Relaxed structures from a DFT study of Si on Al's site next to a vacancy of O in Al2O3 (R-3c)

They can include metastable forms, forms that only their symmetry keeps from distorting, and reference structures, such as a clean host or a free molecule. Many lattices were held, and may come from another functional. Learned potentials proposed many of the starting structures, and made any amorphous part.

A supercell with the defect (75 Al, 113 O and 1 Si atoms, net moment 1 μB), relaxed in HSE06:
189
Lattice="4.7596 10.9917 -4.3321 7.1393 -9.6178 -4.3321 -11.8989 -1.374 -4.3321" pbc="T T T"
Al -0.001 0.004 -11.079
Al -0.01 -2.737 -10.583
Al -2.363 1.398 -10.624
Al 2.381 1.373 -10.59
O -3.239 0.006 -9.876
O 4.029 -1.262 -9.752
O 1.457 0 -9.751
O -0.724 1.27 -9.757
O -3.113 -5.372 -9.746
O -0.933 -4.113 -9.746
O 1.647 -2.854 -9.747
O -3.138 -2.836 -9.72
O -0.739 -1.253 -9.746
O 6.215 0 -9.75
O 4.033 1.261 -9.746
O -3.11 2.867 -9.749
O 1.653 2.855 -9.745
O -0.921 4.128 -9.745
O -3.107 5.39 -9.746
Al -4.761 -5.495 -8.899
Al -0.013 -5.485 -8.896
Al 2.379 -1.369 -8.908
Al 7.14 -1.375 -8.91
Al -2.433 -1.321 -8.915
Al -0.002 2.746 -8.908
Al 4.765 2.743 -8.902
Al -4.755 2.774 -8.9
Al -2.371 6.875 -8.907
Al -4.756 -8.24 -8.427
Al -2.387 -4.103 -8.414
Al 2.376 -4.119 -8.423
Al -0.017 -0.009 -8.435
Al 4.764 0 -8.421
Al 9.521 0.004 -8.428
Al -2.377 4.126 -8.423
Al 2.38 4.11 -8.421
Al -4.758 8.246 -8.425
Si -4.786 0.02 -8.309
O -3.833 -9.615 -7.586
O -1.649 -8.354 -7.581
O -6.409 -8.344 -7.588
O -4.031 -6.759 -7.58
O 0.727 -6.755 -7.58
O -6.217 -5.487 -7.579
O -1.46 -5.492 -7.577
O 3.299 -5.497 -7.586
O -4.029 -4.245 -7.575
O 0.729 -4.234 -7.577
O 5.485 -4.238 -7.583
O -6.392 -2.603 -7.598
O -1.641 -2.638 -7.58
O 3.102 -2.636 -7.584
O 7.867 -2.64 -7.576
O 0.917 -1.37 -7.58
O 5.674 -1.392 -7.601
O 10.437 -1.369 -7.576
O -1.703 -0.122 -7.596
O 3.109 -0.112 -7.581
O 7.867 -0.125 -7.603
O -6.418 -0.048 -7.607
O -4.063 1.514 -7.583
O 0.716 1.475 -7.582
O 5.498 1.496 -7.578
O 10.272 1.499 -7.624
O -1.47 2.739 -7.582
O 3.303 2.742 -7.578
O -6.224 2.768 -7.57
O 8.058 2.757 -7.596
O -4.033 4.02 -7.578
O 0.725 3.999 -7.579
O 5.502 4 -7.558
O -6.414 5.614 -7.579
O -1.651 5.606 -7.579
O 3.114 5.593 -7.571
O -3.835 6.875 -7.583
O 0.926 6.852 -7.559
O -6.41 8.134 -7.583
O -1.645 8.133 -7.583
O -4.027 9.732 -7.586
Al -4.693 -2.685 -6.775
Al -7.136 -6.857 -6.739
Al -2.383 -6.868 -6.736
Al 2.38 -6.87 -6.74
Al 4.753 -2.753 -6.743
Al 0.003 -2.749 -6.736
Al 9.516 -2.743 -6.734
Al -7.162 1.411 -6.72
Al -2.389 1.361 -6.731
Al 2.373 1.371 -6.742
Al 7.169 1.355 -6.73
Al -4.763 5.512 -6.739
Al -0.001 5.488 -6.733
Al 4.764 5.49 -6.731
Al -2.377 9.616 -6.739
Al 2.38 -9.621 -6.26
Al -4.758 -5.475 -6.251
Al 0 -5.498 -6.252
Al 4.761 -5.495 -6.26
Al -7.134 -1.381 -6.258
Al 2.374 -1.377 -6.262
Al 7.126 -1.38 -6.268
Al -0.007 2.741 -6.26
Al 4.765 2.732 -6.253
Al -9.534 2.759 -6.255
Al -2.377 6.87 -6.258
Al 7.143 6.875 -6.259
Al -2.388 -1.427 -6.238
Al -4.776 2.775 -6.239
Al 2.379 6.864 -6.245
O 6.353 0.096 -5.498
O 4.032 -9.731 -5.425
O 1.651 -8.131 -5.421
O 6.413 -8.127 -5.428
O -0.917 -6.873 -5.408
O 3.839 -6.869 -5.424
O -3.105 -5.617 -5.406
O 1.652 -5.61 -5.41
O 6.411 -5.606 -5.417
O -5.485 -3.998 -5.413
O -0.722 -4.018 -5.404
O 4.03 -4.012 -5.418
O 1.458 -2.75 -5.414
O 6.211 -2.752 -5.416
O -8.058 -2.745 -5.419
O -10.244 -1.483 -5.42
O -5.48 -1.469 -5.432
O -0.728 -1.491 -5.413
O 4.021 -1.495 -5.42
O -7.863 0.116 -5.423
O -3.121 0.103 -5.433
O 1.651 0.109 -5.415
O -10.44 1.376 -5.416
O -5.686 1.385 -5.414
O -0.93 1.364 -5.42
O 3.832 1.373 -5.415
O -7.878 2.645 -5.41
O -3.117 2.632 -5.419
O 1.647 2.632 -5.416
O -5.499 4.247 -5.409
O -0.732 4.227 -5.416
O 4.04 4.223 -5.407
O -3.306 5.497 -5.416
O 1.459 5.487 -5.407
O 6.219 5.496 -5.414
O -0.727 6.752 -5.414
O 4.033 6.752 -5.406
O 1.653 8.352 -5.416
O 6.413 8.358 -5.415
O 3.841 9.614 -5.42
O -3.279 -2.777 -5.335
O 6.438 2.589 -5.337
Al 4.76 -8.245 -4.589
Al 2.385 -4.122 -4.573
Al -9.517 0.003 -4.574
Al -4.761 0 -4.574
Al -0.001 -0.005 -4.574
Al 4.756 -0.012 -4.606
Al -2.383 4.121 -4.575
Al 2.38 4.116 -4.571
Al 4.761 8.246 -4.57
Al -2.365 -4.148 -4.545
Al 2.384 -6.869 -4.094
Al -4.746 -2.765 -4.095
Al 0.003 -2.753 -4.086
Al 4.768 -2.74 -4.092
Al -7.138 1.376 -4.083
Al -2.381 1.37 -4.09
Al 2.38 1.374 -4.093
Al -0.001 5.494 -4.089
Al 4.752 5.504 -4.085
O 3.112 -5.379 -3.25
O 0.734 -1.262 -3.251
O -6.218 0 -3.252
O -1.459 -0.006 -3.255
O 3.318 0.007 -3.252
O -4.032 1.261 -3.255
O 0.729 1.26 -3.253
O -1.653 2.857 -3.255
O 0.928 -4.125 -3.243
O -1.636 -2.873 -3.23
O 3.115 -2.854 -3.249
O -4.034 -1.264 -3.248
O 3.1 2.865 -3.248
O 0.918 4.121 -3.247
O 3.103 5.387 -3.245
Al -2.38 -1.383 -2.409
Al 2.384 -1.37 -2.409
Al -0.002 2.745 -2.409
Al 0.001 -0.002 -1.927
